Relaxed point defects in Be2Sn2AsP3 (C2)

Each is one defect in a periodic cell, named by the atoms that it adds and removes. Nearby atoms may have rearranged, and its site needn't be the most stable one. Unless it was free, the lattice is the bulk crystal's, which may come from another functional.

Li in place of one Be atom (As6Be11LiP18Sn12, charge +1), relaxed in r2SCAN:
48
Lattice="-3.7051 8.1886 -4.8901 3.7051 8.1886 4.8901 4.8297 0 -9.7909" pbc="T T T"
Li 1.988 7.514 -12.116
P 2.399 9.917 -11.505
P 2.507 4.073 -11.247
As 4.761 6.567 -9.84
Sn 2.894 8.286 -9.281
Sn 2.97 13.7 -9.158
Sn 3.031 2.81 -9.085
As 5.167 1.151 -8.894
P 0.994 6.885 -8.376
Be 5.433 5.518 -7.916
Be -0.657 8.238 -7.925
Be 5.454 10.908 -7.911
P 3.57 4.536 -7.352
P 3.588 9.883 -7.425
P 3.441 15.219 -7.262
Be 1.738 5.533 -6.809
Be 1.755 10.911 -6.811
P 6.199 6.868 -6.356
P 0.091 9.571 -6.372
Sn 4.27 8.275 -5.575
Sn 4.139 2.928 -5.529
Sn 4.201 13.609 -5.499
As 2.389 1.102 -4.945
As 2.466 6.545 -4.906
As 2.354 11.952 -4.875
Sn 0.556 2.815 -4.299
Sn 0.642 8.246 -4.306
Sn 0.595 13.801 -4.33
P -1.105 6.667 -3.535
P 4.761 9.587 -3.482
P 4.739 4.13 -3.428
Be 3.033 5.439 -2.987
Be 3.055 10.889 -3.009
P 1.179 9.904 -2.479
P 1.23 4.315 -2.391
P 1.241 15.38 -2.444
Be -0.597 11.076 -1.977
Be -0.578 5.351 -1.916
Be 5.381 8.18 -1.917
P 3.696 6.897 -1.506
P 3.789 12.306 -1.532
Sn 1.778 8.277 -0.67
Sn 1.877 13.686 -0.675
Sn 1.934 2.782 -0.517
As 0.002 12.02 -0.009
P 2.382 4.294 1.437
P 2.322 9.597 1.428
Be 2.991 7.984 2.65

Li in place of one Be atom (As16Be31LiP48Sn32, charge -1), relaxed in r2SCAN:
128
Lattice="4.8297 10.9181 -9.7909 -4.8297 10.9181 9.7909 14.6548 0 -4.9062" pbc="T T T"
P 18.131 9.843 -12.221
Be 16.36 10.908 -11.674
P 14.693 9.585 -11.257
Sn 12.793 10.99 -10.416
As 10.965 9.282 -9.794
Sn 15.222 8.254 -9.181
Sn 9.111 10.969 -9.168
Sn 15.236 13.717 -9.177
P 7.282 9.5 -8.352
P 13.295 6.862 -8.334
P 13.295 12.333 -8.338
Be 11.595 8.197 -7.895
Be 11.586 13.659 -7.893
Li 5.478 10.913 -7.845
P 15.859 9.874 -7.361
P 9.739 12.61 -7.354
P 15.856 15.341 -7.357
P 9.764 7.128 -7.341
Be 14.017 5.456 -6.797
Be 7.936 8.158 -6.795
Be 14.018 10.925 -6.801
Be 7.93 13.706 -6.758
Be 14.016 16.391 -6.793
P 12.323 4.125 -6.364
P 6.194 6.875 -6.368
P 12.321 9.597 -6.366
P 12.321 15.058 -6.369
P 6.266 12.437 -6.271
Sn 10.404 5.517 -5.533
Sn 4.243 8.274 -5.548
Sn 10.379 10.989 -5.537
Sn 4.289 13.724 -5.508
Sn 10.393 16.459 -5.528
As 14.645 1.097 -4.981
As 8.543 3.828 -4.894
As 2.429 6.546 -4.882
As 8.538 9.287 -4.898
As 2.428 12.016 -4.9
As 8.571 14.765 -4.88
Sn 12.838 2.777 -4.297
Sn 6.684 5.539 -4.287
Sn 12.809 8.255 -4.284
Sn 6.694 11.021 -4.277
Sn 12.807 13.725 -4.28
Sn 6.694 16.441 -4.271
Sn 12.798 19.181 -4.263
P 4.763 9.603 -3.455
P 10.876 1.41 -3.444
P 4.758 4.137 -3.435
P 10.878 6.859 -3.444
P 10.881 12.32 -3.445
P 4.75 15.066 -3.424
P 10.872 17.778 -3.447
Be 9.169 2.734 -3
Be 3.049 5.467 -2.995
Be 9.172 8.198 -3.007
Be 3.053 10.927 -3.003
Be 9.177 13.653 -2.991
Be 3.055 16.384 -2.992
Be 9.163 19.105 -3.003
P 7.319 1.688 -2.451
P 13.443 4.401 -2.462
P 7.32 7.149 -2.461
P 13.441 9.875 -2.461
P 13.442 15.341 -2.461
P 7.318 18.059 -2.454
P 1.212 4.423 -2.447
P 7.326 12.61 -2.443
Be 5.474 2.73 -1.892
Be 11.606 5.457 -1.906
Be 5.478 8.203 -1.908
Be 11.599 10.923 -1.897
Be 5.481 13.658 -1.892
Be 11.598 16.386 -1.896
Be 5.48 19.105 -1.894
P 3.782 1.4 -1.458
P 9.904 4.132 -1.473
P 3.788 6.864 -1.472
P 9.905 9.587 -1.474
P 3.784 12.322 -1.471
P 9.909 15.049 -1.47
P 3.788 17.767 -1.48
Sn 1.827 2.782 -0.634
Sn 7.974 5.534 -0.639
Sn 1.856 8.259 -0.633
Sn 7.979 10.995 -0.643
Sn 1.858 13.724 -0.632
Sn 7.978 16.446 -0.632
Sn 1.882 19.176 -0.626
As 6.129 3.83 -0.003
As 0.012 6.551 0.004
As 6.135 9.287 -0.012
As 0.01 12.017 0.002
As 6.129 14.744 0.002
As 0.01 17.488 0
Sn 4.269 5.532 0.62
Sn 10.405 8.264 0.619
Sn 4.278 10.99 0.616
Sn 10.392 13.724 0.621
Sn 4.282 16.454 0.62
P 8.466 6.87 1.448
P 8.455 12.327 1.435
P 2.344 4.132 1.451
P 2.343 9.595 1.458
P 2.342 15.063 1.455
Be 0.635 5.456 1.902
Be 6.756 8.201 1.891
Be 0.636 10.926 1.901
Be 6.753 13.656 1.898
Be 0.635 16.397 1.897
P 4.909 7.15 2.437
P 11.026 9.874 2.44
P 4.902 12.604 2.443
Be 3.063 8.188 3
Be 9.172 10.94 2.957
Be 3.063 13.66 2.999
P 1.367 6.854 3.429
P 7.493 9.587 3.421
P 1.37 12.322 3.428
Sn -0.557 8.258 4.266
Sn 5.569 10.988 4.261
Sn -0.561 13.723 4.264
As -2.403 6.55 4.897
As 3.715 9.284 4.89
As -2.405 12.016 4.904
Sn 1.86 10.988 5.518
P -0.074 9.593 6.356
Be -1.781 10.926 6.804

One interstitial H atom (As6Be12HP18Sn12, charge +1), loosely relaxed in r2SCAN:
49
Lattice="-3.7051 8.1886 -4.8901 3.7051 8.1886 4.8901 4.8297 0 -9.7909" pbc="T T T"
Be 1.717 8.067 -12.86
H 3.434 9.955 -11.338
P 2.208 9.325 -11.15
Sn 2.994 2.776 -9.177
Sn 2.959 13.691 -9.191
Sn 2.959 8.13 -9.041
P 1.009 6.777 -8.284
P 1.053 12.304 -8.3
Be 5.477 5.455 -7.891
Be -0.654 8.161 -7.886
Be 5.473 10.875 -7.892
P 3.635 4.402 -7.359
P 3.594 15.274 -7.355
P 3.619 9.849 -7.339
Be 1.775 5.41 -6.771
Be 1.779 10.887 -6.79
P 6.191 6.848 -6.37
P 0.083 9.561 -6.373
P 6.194 12.289 -6.375
P 0.083 4.087 -6.343
Sn 4.176 2.834 -5.478
Sn 4.274 8.243 -5.503
Sn 4.266 13.675 -5.527
As 2.394 1.057 -4.889
As 2.419 6.528 -4.893
As 2.414 11.98 -4.901
Sn 0.546 2.766 -4.252
Sn 0.565 8.24 -4.289
Sn 0.593 13.731 -4.303
P -1.346 6.834 -3.421
P 4.786 9.577 -3.43
Be 3.047 5.443 -2.996
Be 3.103 10.904 -3.016
P 1.28 9.836 -2.477
P 1.209 15.316 -2.45
P 1.212 4.386 -2.442
Be -0.245 11.241 -2.025
Be -0.638 5.422 -1.901
Be 5.481 8.173 -1.909
P 3.77 6.857 -1.486
Sn 1.873 2.766 -0.634
Sn 1.855 8.248 -0.607
Sn 1.887 13.715 -0.631
As 0.014 1.071 -0.006
As 0.006 6.516 -0.012
As 0.026 12.014 0.021
P 2.358 4.152 1.431
P 2.337 9.558 1.483
Be 3.072 8.163 3

One interstitial H atom (As6Be12HP18Sn12, charge -1), loosely relaxed in r2SCAN:
49
Lattice="-3.7051 8.1886 -4.8901 3.7051 8.1886 4.8901 4.8297 0 -9.7909" pbc="T T T"
Be 1.783 8.18 -12.775
P 2.51 4.114 -11.261
P 2.511 9.613 -11.284
Sn 2.992 2.789 -9.166
Sn 3.027 8.283 -9.211
Sn 2.988 13.679 -9.153
P 1.111 6.915 -8.364
Be 5.486 5.44 -7.889
Be -0.643 8.188 -7.897
Be 5.492 10.87 -7.87
P 3.64 4.406 -7.345
P 3.642 9.852 -7.339
P 3.639 15.314 -7.347
Be 1.841 5.52 -6.84
Be 1.778 10.881 -6.843
P 0.084 9.569 -6.355
P 6.204 6.825 -6.348
Sn 4.239 2.761 -5.528
Sn 4.282 8.232 -5.51
Sn 4.289 13.706 -5.525
As 2.397 11.978 -4.989
As 2.392 1.078 -4.871
As 2.424 6.522 -4.888
Sn 0.474 2.865 -4.411
Sn 0.579 8.243 -4.261
Sn 0.585 13.721 -4.273
P 4.757 4.096 -3.448
P -1.342 6.843 -3.398
P 4.771 9.576 -3.424
P -1.334 12.32 -3.423
Be 3.046 10.893 -3.081
Be 3.045 5.422 -2.979
H 3.167 13.53 -2.929
P 1.224 4.356 -2.45
P 1.233 9.858 -2.434
P 1.184 15.367 -2.449
Be -0.592 5.428 -1.889
Be 5.506 8.176 -1.88
Be -0.606 10.929 -1.903
P 3.636 12.633 -1.918
P 3.788 6.852 -1.474
Sn 1.864 2.793 -0.633
Sn 1.878 8.255 -0.578
Sn 1.824 13.752 -0.613
As 0.017 1.076 0.012
As 0.025 6.533 0
As 0.031 11.975 0.022
P 2.353 9.556 1.523
Be 3.054 8.174 3.012

One interstitial H atom (As6Be12HP18Sn12, atomic moments summing to 0.6 μB), loosely relaxed in r2SCAN:
49
Lattice="-3.7051 8.1886 -4.8901 3.7051 8.1886 4.8901 4.8297 0 -9.7909" pbc="T T T"
Be 1.77 8.192 -12.788
P 2.505 4.121 -11.263
P 2.502 9.61 -11.289
As 4.833 11.987 -9.784
Sn 2.994 2.795 -9.171
Sn 3.019 8.287 -9.212
Sn 2.981 13.705 -9.167
P 1.105 6.907 -8.364
Be 5.488 5.452 -7.903
Be -0.648 8.18 -7.885
Be 5.476 10.903 -7.886
P 3.643 4.417 -7.357
P 3.636 9.867 -7.355
P 3.635 15.323 -7.351
Be 1.846 5.517 -6.827
Be 1.78 10.9 -6.839
P 6.202 6.844 -6.37
P 0.079 9.583 -6.372
Sn 4.26 2.791 -5.541
Sn 4.276 8.245 -5.536
Sn 4.282 13.709 -5.533
As 2.41 11.978 -4.966
As 2.417 1.077 -4.912
As 2.429 6.538 -4.897
Sn 0.553 2.775 -4.26
Sn 0.576 8.25 -4.282
Sn 0.583 13.712 -4.28
P 4.757 4.112 -3.452
P -1.35 6.866 -3.4
P 4.773 9.57 -3.445
Be 3.053 10.867 -3.069
Be 3.057 5.441 -3.001
H 3.187 13.402 -2.775
P 1.221 9.86 -2.455
P 1.218 4.405 -2.449
P 1.195 15.343 -2.446
Be -0.618 5.448 -1.891
Be 5.495 8.171 -1.913
Be -0.619 10.925 -1.916
P 3.691 12.532 -1.772
P 3.791 6.85 -1.482
Sn 1.861 2.793 -0.63
Sn 1.866 8.246 -0.626
Sn 1.808 13.748 -0.584
As 0.01 1.083 -0.005
As 0.016 6.542 -0.005
P 2.363 4.134 1.455
P 2.329 9.566 1.478
Be 3.07 8.183 2.993

One interstitial S atom (As6Be12P18SSn12, charge -2), loosely relaxed in r2SCAN:
49
Lattice="-3.7051 8.1886 -4.8901 3.7051 8.1886 4.8901 4.8297 0 -9.7909" pbc="T T T"
Be 1.791 8.09 -12.726
P 2.545 9.463 -11.229
S 4.354 5.951 -9.784
As 4.768 11.908 -9.786
As 4.823 1.036 -9.634
Sn 2.915 2.756 -9.163
Sn 2.877 13.624 -9.164
Sn 3.264 8.218 -9.147
P 1.134 6.906 -8.295
Be 5.312 5.318 -8.012
Be -0.674 8.114 -7.912
Be 5.245 10.94 -7.757
P 3.646 15.251 -7.382
P 3.565 4.248 -7.255
P 3.457 9.884 -7.218
Be 1.741 5.419 -6.815
Be 1.636 10.887 -6.723
P 6.109 6.758 -6.424
P -0.037 9.524 -6.385
P 6.031 12.286 -6.35
Sn 4.263 2.597 -5.485
Sn 4.221 8.205 -5.506
Sn 4.237 13.771 -5.449
As 2.379 0.938 -4.929
As 2.369 6.477 -4.912
As 2.329 12.099 -4.931
Sn 0.343 2.543 -4.43
Sn 0.489 8.168 -4.333
Sn 0.409 13.771 -4.308
P 4.677 3.989 -3.437
P -1.388 6.749 -3.418
P 4.699 9.54 -3.423
Be 2.959 5.271 -3.079
Be 2.98 10.972 -3.124
P 1.072 9.943 -2.721
P 1.113 4.244 -2.574
P 1.131 15.329 -2.435
Be 5.504 8.053 -1.974
Be -0.701 5.256 -1.912
Be -0.701 10.879 -1.94
P 3.827 6.651 -1.687
P 3.721 12.317 -1.542
Sn 2.551 8.745 -1.123
Sn 1.766 2.753 -0.669
Sn 1.783 13.648 -0.646
As 1.183 8.024 0.873
P 2.242 4.1 1.424
P 2.21 9.751 1.996
Be 3.02 8.164 3.186

One interstitial S atom (As6Be12P18SSn12), loosely relaxed in r2SCAN:
49
Lattice="-3.7051 8.1886 -4.8901 3.7051 8.1886 4.8901 4.8297 0 -9.7909" pbc="T T T"
Be 1.768 8.179 -12.776
P 2.55 4.125 -11.262
P 2.484 9.552 -11.229
As 4.785 11.977 -9.764
Sn 2.808 2.643 -9.231
Sn 3.041 8.235 -9.164
Sn 2.943 13.71 -9.214
P 1.068 6.885 -8.343
Be 5.955 5.785 -8.029
Be 5.474 10.917 -7.879
Be -0.631 8.184 -7.821
S 5.036 4.143 -7.522
P 3.627 15.313 -7.375
P 3.631 9.863 -7.345
P 2.976 4.003 -7.148
Be 1.8 10.928 -6.797
Be 1.565 5.523 -6.744
P 6.314 7.027 -6.326
P 0.094 9.619 -6.343
Sn 4.213 8.184 -5.572
Sn 4.354 13.735 -5.555
Sn 4.189 2.605 -5.38
As 2.368 6.503 -4.903
As 2.557 12.011 -4.94
As 2.313 0.947 -4.82
Sn 0.563 2.794 -4.261
Sn 0.555 8.257 -4.269
Sn 0.812 13.791 -4.314
P 4.642 9.447 -3.465
P -1.027 12.424 -3.463
P 4.735 4.121 -3.44
P -1.36 6.842 -3.407
Be 3.052 5.442 -3.005
Be 3.037 10.894 -3.024
P 1.194 9.886 -2.458
P 1.241 4.405 -2.449
P 1.264 15.349 -2.387
Be -0.579 5.445 -1.893
Be 5.483 8.142 -1.925
Be -0.635 10.929 -1.884
P 3.803 6.846 -1.494
P 3.679 12.289 -1.457
Sn 1.921 2.886 -0.564
Sn 1.908 8.299 -0.649
Sn 1.788 13.69 -0.583
As 0.065 1.172 0.047
As 0.089 6.58 -0.035
P 2.353 9.605 1.473
Be 3.171 8.307 3.039

One interstitial S atom (As6Be12P18SSn12, charge -1, atomic moments summing to 0.5 μB), loosely relaxed in r2SCAN:
49
Lattice="-3.7051 8.1886 -4.8901 3.7051 8.1886 4.8901 4.8297 0 -9.7909" pbc="T T T"
Be 1.783 8.102 -12.751
P 2.515 9.471 -11.23
S 4.308 5.932 -9.752
As 4.762 11.915 -9.788
As 4.807 1.037 -9.68
Sn 2.919 2.751 -9.16
Sn 2.895 13.632 -9.156
Sn 3.185 8.227 -9.136
P 1.107 6.877 -8.299
Be 5.308 5.304 -7.986
Be -0.679 8.111 -7.895
Be 5.284 10.92 -7.802
P 3.645 15.268 -7.384
P 3.552 4.248 -7.248
P 3.487 9.889 -7.229
Be 1.734 5.408 -6.804
Be 1.661 10.891 -6.728
P 6.11 6.754 -6.406
P -0.016 9.532 -6.385
P 6.058 12.26 -6.364
Sn 4.241 2.612 -5.476
Sn 4.218 8.207 -5.512
Sn 4.249 13.76 -5.481
As 2.353 0.944 -4.913
As 2.371 6.482 -4.914
As 2.347 12.095 -4.936
Sn 0.425 2.643 -4.356
Sn 0.5 8.177 -4.328
Sn 0.43 13.757 -4.289
P 4.688 4.008 -3.431
P -1.382 6.764 -3.411
P 4.7 9.542 -3.43
Be 2.981 5.31 -3.074
Be 3 10.97 -3.129
P 1.093 9.977 -2.716
P 1.146 4.295 -2.525
P 1.143 15.315 -2.425
Be 5.51 8.081 -1.972
Be -0.7 5.277 -1.907
Be -0.711 10.888 -1.929
P 3.853 6.684 -1.656
P 3.715 12.291 -1.524
Sn 2.426 8.657 -1.117
Sn 1.78 2.741 -0.653
Sn 1.776 13.641 -0.627
As 1.086 7.914 0.829
P 2.246 4.101 1.429
P 2.255 9.717 1.853
Be 3.026 8.147 3.132

One interstitial Li atom (As16Be32LiP48Sn32, charge +1), relaxed in r2SCAN:
129
Lattice="4.8297 10.9181 -9.7909 -4.8297 10.9181 9.7909 14.6548 0 -4.9062" pbc="T T T"
P 18.263 9.884 -12.254
Be 16.423 10.928 -11.692
P 14.737 9.588 -11.264
Sn 12.812 10.987 -10.432
As 10.968 9.29 -9.802
Sn 15.227 8.261 -9.174
Sn 9.112 10.988 -9.168
Sn 15.258 13.666 -9.092
P 13.295 6.867 -8.344
P 7.172 9.597 -8.335
P 13.283 12.315 -8.331
Be 11.594 8.2 -7.911
Be 5.464 10.921 -7.886
Be 11.578 13.64 -7.873
P 15.857 4.413 -7.357
P 9.731 7.167 -7.386
P 15.859 9.872 -7.354
P 9.73 12.594 -7.338
Be 14.026 5.47 -6.807
Be 7.894 8.203 -6.793
Be 14.022 10.924 -6.793
Be 7.893 13.65 -6.783
Be 14.014 16.378 -6.776
P 12.355 4.106 -6.387
P 6.183 6.882 -6.389
P 12.322 9.596 -6.382
P 6.202 12.313 -6.36
P 12.319 15.045 -6.364
Sn 10.455 5.547 -5.623
Sn 4.254 8.272 -5.526
Sn 10.391 10.98 -5.521
Sn 4.279 13.715 -5.519
Sn 10.391 16.443 -5.525
As 8.557 3.858 -4.906
As 2.426 6.556 -4.892
As 8.547 9.277 -4.896
As 2.448 11.996 -4.89
As 8.549 14.74 -4.894
Sn 12.816 2.796 -4.276
Sn 6.587 5.527 -4.327
Sn 12.902 8.306 -4.312
Sn 6.695 10.986 -4.272
Sn 12.816 13.716 -4.281
Sn 6.695 16.448 -4.272
Sn 12.809 19.178 -4.28
P 10.959 6.897 -3.485
P 10.877 1.414 -3.442
P 4.725 4.112 -3.437
P 4.768 9.585 -3.432
P 10.881 12.322 -3.441
P 4.761 15.052 -3.434
P 10.878 17.783 -3.44
Li 9.105 5.507 -3.094
Be 9.174 2.727 -2.976
Be 3.041 5.466 -2.993
Be 9.193 8.204 -3.01
Be 3.06 10.913 -2.981
Be 9.172 13.649 -2.999
Be 3.054 16.377 -2.994
Be 9.17 19.109 -2.996
P 7.32 1.692 -2.455
P 13.44 4.409 -2.457
P 7.323 12.603 -2.455
P 13.438 15.33 -2.459
P 7.321 18.063 -2.453
P 7.33 7.096 -2.444
P 1.206 15.337 -2.425
Be 5.478 2.729 -1.893
Be 11.616 5.465 -1.89
Be 5.488 8.187 -1.887
Be 11.597 10.92 -1.903
Be 5.483 13.651 -1.894
Be 11.6 16.383 -1.901
Be 5.482 19.115 -1.9
P 3.786 1.397 -1.467
P 3.8 6.846 -1.465
P 9.908 9.58 -1.475
P 3.791 12.317 -1.461
P 9.91 15.046 -1.477
P 3.786 17.782 -1.48
P 9.919 4.094 -1.382
Sn 1.858 2.796 -0.63
Sn 1.879 8.256 -0.637
Sn 7.976 10.981 -0.641
Sn 1.864 13.709 -0.61
Sn 7.981 16.442 -0.639
Sn 1.856 19.172 -0.629
Sn 7.94 5.5 -0.52
As 0.016 1.09 0.004
As 6.098 3.798 0.024
As 0.042 6.544 -0.003
As 6.141 9.279 0.004
As 0.017 12.011 0.009
As 6.138 14.741 -0.004
As 0.013 17.473 0.011
Sn 4.259 5.53 0.638
Sn 10.404 8.262 0.616
Sn 4.283 10.985 0.621
Sn 10.396 13.719 0.611
Sn 4.28 16.448 0.597
P 8.468 12.316 1.445
P 2.333 4.128 1.466
P 8.468 6.884 1.496
P 2.35 9.591 1.457
P 2.35 15.064 1.463
Be 0.634 5.462 1.911
Be 6.747 8.2 1.912
Be 0.649 10.925 1.905
Be 6.761 13.639 1.884
Be 0.629 16.376 1.898
P 4.903 7.145 2.449
P 11.024 9.876 2.438
P 4.912 12.602 2.441
P -1.205 9.885 2.458
Be 3.065 8.196 3.005
Be 9.184 10.925 2.995
Be 3.071 13.652 2.988
P 1.375 6.858 3.43
P 7.49 9.595 3.428
P 1.381 12.323 3.432
Sn -0.552 8.252 4.269
Sn 5.558 10.987 4.263
Sn -0.57 13.696 4.252
As -2.4 6.556 4.902
As 3.718 9.283 4.899
As -2.409 12 4.899
Sn 1.864 10.991 5.518
P -0.07 9.597 6.353
Be -1.78 10.919 6.799

One interstitial Cu atom (As6Be12CuP18Sn12, charge -1, atomic moments summing to 0.9 μB), loosely relaxed in r2SCAN:
49
Lattice="-3.7051 8.1886 -4.8901 3.7051 8.1886 4.8901 4.8297 0 -9.7909" pbc="T T T"
Be 1.756 8.243 -12.837
P 2.588 4.106 -11.448
P 2.502 9.571 -11.269
As 4.745 1.188 -9.78
Sn 2.815 2.968 -9.157
Sn 2.997 8.214 -9.165
Sn 2.968 13.708 -9.208
P 1.038 6.834 -8.301
P 1.07 12.302 -8.311
Be 5.487 10.875 -7.952
Be 5.517 5.458 -7.895
Be -0.645 8.173 -7.874
P 3.61 15.394 -7.451
P 3.708 4.452 -7.295
P 3.643 9.863 -7.348
Be 1.804 10.887 -6.81
Be 1.85 5.458 -6.723
P 6.218 6.863 -6.402
P 0.07 9.6 -6.382
P 0.055 4.081 -6.236
Sn 4.375 13.738 -5.746
Sn 4.295 2.782 -5.524
Sn 4.285 8.239 -5.52
As 2.452 1.035 -4.909
As 2.42 6.554 -4.869
As 2.43 12.013 -4.922
Sn 0.567 8.276 -4.291
Sn 0.575 13.718 -4.265
Sn 0.608 2.716 -4.192
Cu 4.316 12.666 -3.466
P -1.367 6.905 -3.428
P 4.732 9.517 -3.398
P -1.346 12.318 -3.39
Be 3.083 5.44 -3.001
Be 3.04 10.829 -2.948
P 1.249 4.423 -2.453
P 1.185 9.869 -2.443
P 1.214 15.348 -2.427
Be -0.59 5.47 -1.97
Be 5.482 8.153 -1.905
Be -0.645 10.908 -1.901
P 3.802 6.836 -1.496
Sn 1.844 2.818 -0.602
Sn 1.871 8.227 -0.642
Sn 1.833 13.73 -0.601
As 0.02 6.495 -0.027
As -0.007 11.991 -0.019
P 2.342 9.539 1.476
Be 3.08 8.199 3.031

One interstitial Cu atom (As16Be32CuP48Sn32, charge +1), relaxed in r2SCAN:
129
Lattice="4.8297 10.9181 -9.7909 -4.8297 10.9181 9.7909 14.6548 0 -4.9062" pbc="T T T"
P 18.268 9.886 -12.256
Be 16.426 10.927 -11.693
P 14.738 9.593 -11.267
Sn 12.81 10.989 -10.432
As 10.962 9.291 -9.803
Sn 15.226 8.261 -9.18
Sn 9.105 10.986 -9.169
Sn 15.243 13.683 -9.114
P 13.297 6.862 -8.342
P 7.172 9.593 -8.335
P 13.279 12.316 -8.33
Be 11.596 8.2 -7.916
Be 5.468 10.924 -7.888
Be 11.576 13.645 -7.87
P 15.86 4.407 -7.359
P 9.735 7.167 -7.385
P 15.857 9.872 -7.353
P 9.729 12.594 -7.34
Be 14.028 5.461 -6.807
Be 7.898 8.2 -6.792
Be 14.019 10.923 -6.792
Be 7.892 13.648 -6.784
Be 14.014 16.377 -6.773
P 12.359 4.1 -6.385
P 6.183 6.888 -6.392
P 12.316 9.598 -6.386
P 6.203 12.312 -6.36
P 12.318 15.048 -6.36
Sn 10.453 5.542 -5.62
Sn 4.247 8.271 -5.53
Sn 10.389 10.986 -5.521
Sn 4.281 13.713 -5.517
Sn 10.385 16.444 -5.523
As 8.563 3.849 -4.911
As 2.423 6.552 -4.89
As 8.546 9.269 -4.893
As 2.437 12.003 -4.891
As 8.545 14.738 -4.894
Sn 12.83 2.791 -4.276
Sn 6.584 5.531 -4.326
Sn 12.874 8.301 -4.308
Sn 6.696 10.987 -4.27
Sn 12.806 13.713 -4.275
Sn 6.696 16.445 -4.272
Sn 12.804 19.18 -4.277
P 10.951 6.867 -3.482
P 10.881 1.419 -3.441
P 4.727 4.103 -3.435
P 4.761 9.591 -3.438
P 10.875 12.319 -3.436
P 4.761 15.052 -3.434
P 10.877 17.782 -3.44
Cu 9.004 5.568 -3.091
Be 9.177 2.736 -2.981
Be 3.043 5.462 -2.995
Be 9.189 8.187 -3.007
Be 3.052 10.92 -2.984
Be 9.171 13.653 -2.996
Be 3.055 16.381 -2.994
Be 9.171 19.112 -2.996
P 7.324 1.696 -2.456
P 7.324 12.601 -2.452
P 13.438 15.334 -2.459
P 7.321 18.065 -2.455
P 7.315 7.122 -2.43
P 1.206 15.34 -2.43
Be 5.479 2.722 -1.891
Be 11.625 5.458 -1.891
Be 5.448 8.202 -1.878
Be 11.594 10.914 -1.901
Be 5.483 13.649 -1.894
Be 11.597 16.381 -1.899
Be 5.482 19.112 -1.899
P 3.783 1.4 -1.464
P 3.783 6.847 -1.464
P 9.91 9.567 -1.475
P 3.789 12.318 -1.465
P 9.906 15.048 -1.473
P 3.786 17.782 -1.476
P 9.92 4.112 -1.414
Sn 1.853 2.796 -0.628
Sn 1.864 8.26 -0.626
Sn 7.983 10.979 -0.644
Sn 1.861 13.713 -0.619
Sn 7.978 16.447 -0.641
Sn 1.858 19.176 -0.631
Sn 7.935 5.505 -0.52
As 0.018 1.087 0.001
As 6.094 3.795 0.023
As 0.023 6.543 0
As 6.134 9.281 0.004
As 0.011 12.013 0.009
As 6.138 14.739 -0.004
As 0.009 17.479 0.01
Sn 4.264 5.531 0.638
Sn 10.409 8.259 0.623
Sn 4.275 10.987 0.623
Sn 10.397 13.712 0.608
Sn 4.283 16.446 0.601
P 8.467 12.314 1.444
P 2.337 4.128 1.463
P 8.472 6.889 1.499
P 2.345 9.593 1.464
P 2.344 15.066 1.458
Be 0.639 5.463 1.909
Be 6.747 8.204 1.911
Be 0.643 10.929 1.906
Be 6.761 13.641 1.885
Be 0.627 16.383 1.896
P 11.027 9.876 2.441
P 4.91 12.605 2.445
P -1.204 4.407 2.451
P 4.905 7.147 2.452
P -1.208 9.883 2.457
Be 3.063 8.192 3.008
Be 9.184 10.921 2.994
Be 3.057 13.64 2.965
P 1.372 6.857 3.431
P 7.488 9.597 3.428
P 1.373 12.324 3.435
Sn -0.549 8.259 4.27
Sn 5.557 10.99 4.269
Sn -0.581 13.699 4.252
As -2.398 6.553 4.899
As 3.718 9.284 4.899
As -2.412 11.997 4.903
Sn 1.868 10.986 5.519
P -0.07 9.599 6.355
Be -1.778 10.922 6.803

One interstitial Zn atom (As6Be12P18Sn12Zn), loosely relaxed in r2SCAN:
49
Lattice="-3.7051 8.1886 -4.8901 3.7051 8.1886 4.8901 4.8297 0 -9.7909" pbc="T T T"
Be 1.749 8.231 -12.827
P 2.619 4.288 -11.494
P 2.424 9.573 -11.241
Sn 3.214 3.124 -9.362
Sn 3.004 8.264 -9.166
Sn 2.985 13.756 -9.199
P 1.075 6.841 -8.364
Be 5.567 5.549 -7.88
Be -0.618 8.2 -7.916
Be 5.511 10.95 -7.938
P 3.62 15.385 -7.396
P 3.775 4.533 -7.339
P 3.67 9.889 -7.347
Be 1.798 5.398 -6.889
Be 1.83 10.929 -6.839
P 6.242 6.946 -6.364
P 0.11 9.636 -6.415
Sn 4.25 2.827 -5.553
Sn 4.349 13.751 -5.624
Sn 4.222 8.221 -5.522
As 2.373 6.476 -4.978
As 2.423 1.094 -4.91
As 2.484 12.002 -4.923
Sn 0.578 8.261 -4.363
Sn 0.579 2.78 -4.261
Sn 0.571 13.677 -4.239
Zn 4.625 11.322 -3.661
P 4.786 4.148 -3.46
P -1.355 6.931 -3.522
P 4.213 9.1 -3.205
Be 3.079 5.461 -3.044
Be 2.74 10.677 -2.787
P 1.247 4.441 -2.49
P 1.235 15.347 -2.473
P 0.936 9.787 -2.39
Be -0.552 5.593 -2.026
Be -0.782 10.918 -1.854
Be 5.488 8.11 -1.839
P 3.745 12.242 -1.488
P 3.791 6.801 -1.445
Sn 1.833 13.726 -0.664
Sn 1.885 2.836 -0.638
Sn 1.866 8.23 -0.632
As 0.008 1.15 -0.026
As 0.017 6.545 -0.02
As -0.015 12.017 -0.029
P 2.35 9.596 1.443
P 2.343 4.128 1.489
Be 3.102 8.242 2.986
